Relaxed crystal structures

Ba4Ce2In2O11 (Pm), relaxed in r2SCANh:
{"group": "Pm", "cell": {"a": 6.048, "b": 8.766, "c": 6.07, "beta": 90.21}, "sites": [["Ba", "1a", 0, 0, 0], ["Ba", "1a", 0.5031, 0, 0.5319], ["Ba", "1b", 0.0002, 0.5, 0.034], ["Ba", "1b", 0.5013, 0.5, 0.5166], ["Ce", "2c", 0.5002, 0.2541, 0.0251], ["In", "2c", -0.0004, 0.2285, 0.511], ["O", "1a", -0.0203, 0, 0.4333], ["O", "1a", 0.5073, 0, 0.0864], ["O", "1b", 0.4826, 0.5, 0.9541], ["O", "2c", 0.245, 0.2188, 0.7647], ["O", "2c", 0.2441, 0.2992, 0.2838], ["O", "2c", 0.7565, 0.3068, 0.2835], ["O", "2c", 0.7611, 0.2348, 0.7689]]}

MgInGaO4 (R3m), relaxed in r2SCANh:
{"group": "R3m", "cell": {"a": 3.326, "c": 25.209}, "sites": [["Mg", "3a", 0, 0, 0], ["In", "3a", 0, 0, 0.2137], ["Ga", "3a", 0, 0, 0.4281], ["O", "3a", 0, 0, 0.092], ["O", "3a", 0, 0, 0.3509], ["O", "3a", 0, 0, 0.5042], ["O", "3a", 0, 0, 0.9212]]}

MgInGaO4 (P4122), relaxed in r2SCANh:
{"group": "P4_122", "cell": {"a": 6.044, "c": 8.541}, "sites": [["In", "4a", 0, 0.2649, 0], ["Mg", "4b", 0.5, 0.2655, 0], ["Ga", "4c", 0.251, 0.251, 0.375], ["O", "8d", -0.0105, 0.2559, 0.2528], ["O", "8d", 0.497, 0.2575, 0.2428]]}

InTaO4 (P2/c), relaxed in r2SCANh:
{"group": "P2/c", "cell": {"a": 4.831, "b": 5.782, "c": 5.155, "beta": 91.32}, "sites": [["In", "2e", 0, 0.1769, 0.25], ["Ta", "2f", 0.5, 0.6733, 0.25], ["O", "4g", 0.2401, 0.1203, 0.5992], ["O", "4g", 0.2856, 0.3967, 0.0635]]}

Ag2InGaO4 (P-3m1), relaxed in r2SCANh:
{"group": "P-3m1", "cell": {"a": 3.122, "c": 12.543}, "sites": [["Ag", "2d", "1/3", "2/3", 0.2575], ["In", "1a", 0, 0, 0], ["Ga", "1b", 0, 0, 0.5], ["O", "2d", "1/3", "2/3", 0.0913], ["O", "2d", "1/3", "2/3", 0.4242]]}

Ag2InGaO4 (C2/m), relaxed in r2SCANh:
{"group": "C2/m", "cell": {"a": 12.592, "b": 3.12, "c": 5.438, "beta": 97.7}, "sites": [["In", "2a", 0, 0, 0], ["Ga", "2d", 0, 0.5, 0.5], ["Ag", "4i", 0.2486, 0, 0.7375], ["O", "4i", 0.0816, 0, 0.6745], ["O", "4i", 0.4161, 0, 0.7838]]}
